Relaxed crystal structures

KCuFe(PO4)2 (P21/c), relaxed in r2SCAN+U:
{"group": "P2_1/c", "cell": {"a": 7.996, "b": 9.936, "c": 9.096, "beta": 116.24}, "sites": [["K", "4e", 0.1565, 0.1363, 0.0743], ["Cu", "4e", 0.4196, 0.1212, 0.552], ["Fe", "4e", 0.2289, 0.6257, 0.2431], ["P", "4e", 0.12, 0.5865, 0.8503], ["P", "4e", 0.487, 0.1589, 0.8578], ["O", "4e", 0.0313, 0.5142, 0.2544], ["O", "4e", 0.0998, 0.7069, 0.7389], ["O", "4e", 0.1019, 0.6305, 0.0034], ["O", "4e", 0.3134, 0.5211, 0.8967], ["O", "4e", 0.3429, 0.2349, 0.8931], ["O", "4e", 0.3445, 0.6144, 0.4893], ["O", "4e", 0.3915, 0.0366, 0.7418], ["O", "4e", 0.459, 0.7464, 0.7589]]}

CuFeO2 (Pna21), relaxed in r2SCAN+U:
{"group": "Pna2_1", "cell": {"a": 5.514, "b": 6.332, "c": 5.44}, "sites": [["Fe", "4a", 0.0899, 0.1217, 0], ["Cu", "4a", 0.0344, 0.6677, 0.0578], ["O", "4a", 0.0645, 0.1085, 0.3447], ["O", "4a", 0.0783, 0.6252, 0.4073]]}

KCuFe2O4 (P-6m2), relaxed in r2SCAN+U:
{"group": "P-6m2", "cell": {"a": 3.071, "c": 11.74}, "sites": [["Cu", "1c", "1/3", "2/3", 0], ["K", "1d", "1/3", "2/3", 0.5], ["Fe", "2g", 0, 0, 0.2421], ["O", "2h", "1/3", "2/3", 0.1555], ["O", "2i", "2/3", "1/3", 0.3335]]}
